Relaxed surfaces of NaCuTe (I41md)

Miller indices refer to the conventional cell with roughly a = 4.4 Å, c = 15.2 Å. A slab's termination, or an adsorbate's site, needn't be the most stable one. Unless it was free, the lattice is the bulk crystal's, which may come from another functional.

A (110) slab with CO added as an adsorbate (1 C, 6 Cu, 6 Na, 1 O and 6 Te atoms), relaxed in r2SCAN with the first 9 atoms held:
20
Lattice="6.2321 0 0 -3.1161 7.5646 0 0 0 22.6101" pbc="T T F"
Te -0.249 6.318 5.87
Na 3.017 7.409 6.232
Cu 3.404 0.977 6.603
Te 4.849 2.648 7.598
Na 1.565 3.978 7.677
Cu -1.558 5.205 7.698
Cu -0.06 1.263 9.241
Te 3.091 6.294 9.34
Na -0.036 7.506 9.358
Te 1.571 2.498 10.733
Na -1.539 3.772 10.851
Cu 1.522 5.032 10.882
Na -0.05 0.26 12.326
Cu 3.145 1.341 12.362
Te 0.159 6.362 12.533
Na 1.349 3.575 13.783
Cu -1.729 5.213 13.808
Te 4.487 2.698 14.01
C 3.477 6.155 14.974
O 2.995 6.586 15.914

A (110) slab (6 Cu, 6 Na and 6 Te atoms), relaxed in r2SCAN with the first 9 atoms held:
18
Lattice="6.2321 0 0 -3.1161 7.5646 0 0 0 22.6101" pbc="T T F"
Te -0.249 6.318 5.87
Na 3.017 7.409 6.232
Cu 3.404 0.977 6.603
Te 4.849 2.648 7.598
Na 1.565 3.978 7.677
Cu -1.558 5.205 7.698
Cu -0.06 1.263 9.241
Te 3.091 6.294 9.34
Na -0.036 7.506 9.358
Te 1.532 2.512 10.768
Na 4.64 3.723 10.752
Cu 1.497 5.045 10.867
Na 0.012 0.192 12.429
Cu 3.116 1.422 12.411
Te 0.176 6.43 12.513
Cu -1.271 4.761 13.504
Na 1.454 3.621 13.877
Te 4.427 2.537 14.236
